Relaxed surfaces of Zr6S6C3Ag (P-31m)

Miller indices refer to the conventional cell with roughly a = 6.0 Å, c = 9.3 Å. A slab's termination, or an adsorbate's site, needn't be the most stable one. Unless it was free, the lattice is the bulk crystal's, which may come from another functional.

A (0001) slab with F added as an adsorbate (2 Ag, 6 C, 1 F, 12 S and 12 Zr atoms), relaxed in r2SCAN with the first 19 atoms held:
33
Lattice="6.0389 0 0 0 10.4596 0 0 0 24.4794" pbc="T T F"
Ag 0 0 6.639
S 2.076 0 8.075
S 5.013 1.794 8.082
S 2.003 3.488 8.111
S 5.021 5.23 8.116
S 2.003 6.971 8.111
S 5.013 8.665 8.082
Zr 4.04 0 9.683
Zr 1.02 1.757 9.67
Zr 4.01 3.505 9.669
Zr 0.996 5.23 9.653
Zr 4.01 6.955 9.669
Zr 1.02 8.702 9.67
C 6.033 0 10.968
C 3.017 1.744 10.979
C 0.002 3.486 11
C 3.026 5.23 11.012
C 0.002 6.973 11
C 3.017 8.716 10.979
Zr 2.016 0 12.341
Zr 5.034 1.746 12.343
Zr 2.005 3.476 12.327
Zr 5.007 5.23 12.328
Zr 2.005 6.983 12.327
Zr 5.034 8.714 12.343
S 4.029 0 13.867
S 1.01 1.741 13.871
S 4.027 3.494 13.872
S 0.976 5.23 13.902
S 4.027 6.965 13.872
S 1.01 8.719 13.871
Ag 2.482 5.23 15.726
F 4.034 5.23 16.946

A (0001) slab with F added as an adsorbate (2 Ag, 6 C, 1 F, 12 S and 12 Zr atoms), relaxed in r2SCAN with the first 19 atoms held:
33
Lattice="6.0389 0 0 0 10.4596 0 0 0 24.4794" pbc="T T F"
Ag 0 0 6.639
S 2.076 0 8.075
S 5.013 1.794 8.082
S 2.003 3.488 8.111
S 5.021 5.23 8.116
S 2.003 6.971 8.111
S 5.013 8.665 8.082
Zr 4.04 0 9.683
Zr 1.02 1.757 9.67
Zr 4.01 3.505 9.669
Zr 0.996 5.23 9.653
Zr 4.01 6.955 9.669
Zr 1.02 8.702 9.67
C 6.033 0 10.968
C 3.017 1.744 10.979
C 0.002 3.486 11
C 3.026 5.23 11.012
C 0.002 6.973 11
C 3.017 8.716 10.979
Zr 2.024 0 12.342
Zr 5.046 1.742 12.334
Zr 2.015 3.477 12.332
Zr 5.032 5.23 12.323
Zr 2.015 6.982 12.332
Zr 5.046 8.718 12.334
S 4.033 0 13.866
S 1.01 1.74 13.87
S 4.019 3.456 13.875
S 1.029 5.23 13.917
S 4.019 7.003 13.875
S 1.01 8.719 13.87
Ag 5.281 5.23 15.521
F 3.921 5.23 16.954

A (0001) slab (2 Ag, 6 C, 12 S and 12 Zr atoms), relaxed in r2SCAN with the first 19 atoms held:
32
Lattice="6.0389 0 0 0 10.4596 0 0 0 24.4794" pbc="T T F"
Ag 0 0 6.639
S 2.076 0 8.075
S 5.013 1.794 8.082
S 2.003 3.488 8.111
S 5.021 5.23 8.116
S 2.003 6.971 8.111
S 5.013 8.665 8.082
Zr 4.04 0 9.683
Zr 1.02 1.757 9.67
Zr 4.01 3.505 9.669
Zr 0.996 5.23 9.653
Zr 4.01 6.955 9.669
Zr 1.02 8.702 9.67
C 6.033 0 10.968
C 3.017 1.744 10.979
C 0.002 3.486 11
C 3.026 5.23 11.012
C 0.002 6.973 11
C 3.017 8.716 10.979
Zr 2.023 0 12.326
Zr 5.048 1.725 12.31
Zr 1.998 3.472 12.31
Zr 5.015 5.23 12.297
Zr 1.998 6.988 12.31
Zr 5.048 8.734 12.31
S 4.039 0 13.863
S 1.017 1.741 13.869
S 4.047 3.435 13.898
S 0.94 5.23 13.904
S 4.047 7.025 13.898
S 1.017 8.718 13.869
Ag 3.009 5.23 15.331
